Relaxed structures: P63/mmc Zr(0001) on R-3m Ba3V2O8(0001)

3 cells of Zr(0001) on 1 of Ba3V2O8(0001), with [01-10] along [1-210]; the film is strained by +2.6% and +2.6% in the plane and −1.6% along its normal. The learned potential PET-MAD placed the film on the substrate, for up to three pairs of terminations. DFT then relaxed up to 6 Å on each side of the interface, with the rest of the substrate held and the rest of the film rigid, and the same atoms of each slab alone.

The interface (Ba9O24V6Zr15), relaxed in r2SCAN+rVV10:
54
Lattice="5.7508 0 0 -2.8754 4.9803 0 0 0 44.8" pbc="T T F"
Ba -2.87 4.979 6.683
O 2.853 0.064 7.132
O 4.268 2.442 7.142
O 1.503 2.477 7.145
V 2.876 1.658 7.733
O 2.874 4.974 9.149
Ba 0.001 3.327 9.223
O 2.877 1.642 9.445
V 0 0 10.86
O 0 1.615 11.427
O -1.476 4.173 11.427
O 1.476 4.173 11.427
Ba 2.875 1.66 12.001
Ba 0 3.32 13.632
O 1.399 0.808 14.207
O 4.352 0.808 14.207
O 2.875 3.365 14.207
V 0 0 14.79
O 0 3.32 16.235
Ba 2.875 1.66 16.364
O 0 0 16.494
V 0 3.32 17.939
O -1.399 2.512 18.522
O 1.399 2.512 18.522
O 0 4.936 18.522
Ba 0 0 19.096
Ba 2.875 1.66 20.728
O 0 1.705 21.302
O -1.399 4.128 21.302
O 1.399 4.128 21.302
V 0 3.327 21.86
O 2.898 1.911 23.422
O 0.019 3.533 23.549
Ba 2.853 4.731 23.492
V 2.853 1.477 25.102
O 4.218 0.648 26.044
O 1.463 0.665 26.025
Ba -0.033 3.095 25.964
O 2.854 3.012 26.159
Zr 2.846 4.735 27.551
Zr 2.839 1.39 27.874
Zr -0.039 3.11 28.799
Zr 3.95 0.044 30.603
Zr 1.074 1.185 30.58
Zr 3.493 3.097 30.583
Zr 2.84 1.454 33.102
Zr -0.035 3.114 33.102
Zr 2.84 4.774 33.102
Zr 0.924 1.452 35.678
Zr 3.799 3.112 35.678
Zr 0.924 4.772 35.678
Zr 2.836 1.454 38.069
Zr -0.04 3.114 38.069
Zr 2.836 4.774 38.069

The strained slab of P63/mmc Zr(0001) alone (Zr15), relaxed in r2SCAN+rVV10:
15
Lattice="5.7508 0 0 -2.8754 4.9803 0 0 0 23.04" pbc="T T F"
Zr 2.864 1.487 6.577
Zr -0.01 3.145 6.579
Zr 2.868 4.806 6.578
Zr 0.95 1.481 8.95
Zr 3.824 3.141 8.949
Zr 0.95 4.803 8.946
Zr 2.861 1.474 11.521
Zr -0.014 3.134 11.521
Zr 2.861 4.794 11.521
Zr 0.945 1.472 14.097
Zr 3.82 3.132 14.097
Zr 0.945 4.792 14.097
Zr 2.857 1.474 16.488
Zr -0.018 3.134 16.488
Zr 2.857 4.794 16.488
